Relaxed crystal structures

Ba2LaNbO6 (C2/m), relaxed in PBE:
{"group": "C2/m", "cell": {"a": 10.571, "b": 6.127, "c": 6.193, "beta": 125.04}, "sites": [["Ba", "4i", 0.2478, 0, 0.7394], ["La", "2a", 0, 0, 0], ["Nb", "2d", 0, 0.5, 0.5], ["O", "4i", 0.2737, 0, 0.1989], ["O", "8j", 0.0416, 0.2684, 0.3162]]}

BaTa2O6 (Pbam), relaxed in PBE:
{"group": "Pbam", "cell": {"a": 6.106, "b": 10.646, "c": 3.942}, "sites": [["Ba", "2a", 0, 0, 0], ["Ta", "4h", 0.0482, 0.3514, 0.5], ["O", "4g", 0.0828, 0.3501, 0], ["O", "4h", 0.1218, 0.7996, 0.5], ["O", "4h", 0.1988, 0.5345, 0.5]]}

BaTa2O6 (P63/mcm), relaxed in PBE:
{"group": "P6_3/mcm", "cell": {"a": 5.381, "c": 11.475}, "sites": [["Ba", "2a", 0, 0, 0.25], ["Ta", "4d", "1/3", "2/3", 0], ["O", "12k", 0.3924, 0, 0.0979]]}

BaTa2O6 (C2/m), relaxed in PBE:
{"group": "C2/m", "cell": {"a": 10.094, "b": 3.93, "c": 7.94, "beta": 113.18}, "sites": [["Ba", "2a", 0, 0, 0], ["Ta", "4i", 0.8269, 0, 0.391], ["O", "4i", 0.99, 0, 0.3344], ["O", "4i", 0.687, 0, 0.1581], ["O", "4i", 0.3023, 0, 0.4397]]}

BaHf2O5 (Cmmm), relaxed in PBE:
{"group": "Cmmm", "cell": {"a": 13.345, "b": 4.2, "c": 4.113}, "sites": [["Ba", "2b", 0.5, 0, 0], ["Hf", "4h", 0.1573, 0, 0.5], ["O", "2d", 0, 0, 0.5], ["O", "4g", 0.1395, 0, 0], ["O", "4h", 0.3214, 0, 0.5]]}

BaTa2O6 (Imma), relaxed in PBE:
{"group": "Imma", "cell": {"a": 7.507, "b": 7.614, "c": 10.549}, "sites": [["Ba", "4b", 0, 0, 0.5], ["Ta", "4a", 0, 0, 0], ["Ta", "4c", 0.25, 0.25, 0.25], ["O", "4e", 0, 0.25, 0.9443], ["O", "4e", 0, 0.25, 0.3196], ["O", "16j", 0.1931, 0.0657, 0.1232]]}

BaZr(BO3)2 (R-3), relaxed in PBE:
{"group": "R-3", "cell": {"a": 5.199, "c": 17.294}, "sites": [["Ba", "3a", 0, 0, 0], ["Zr", "3b", 0, 0, 0.5], ["B", "6c", 0, 0, 0.2373], ["O", "18f", 0.21, -0.0888, 0.239]]}

Ba2LaTaO6 (C2/m), relaxed in PBE:
{"group": "C2/m", "cell": {"a": 10.582, "b": 6.132, "c": 6.193, "beta": 125.08}, "sites": [["Ba", "4i", 0.2479, 0, 0.7399], ["La", "2a", 0, 0, 0], ["Ta", "2d", 0, 0.5, 0.5], ["O", "4i", 0.2736, 0, 0.1996], ["O", "8j", 0.0409, 0.2686, 0.3155]]}
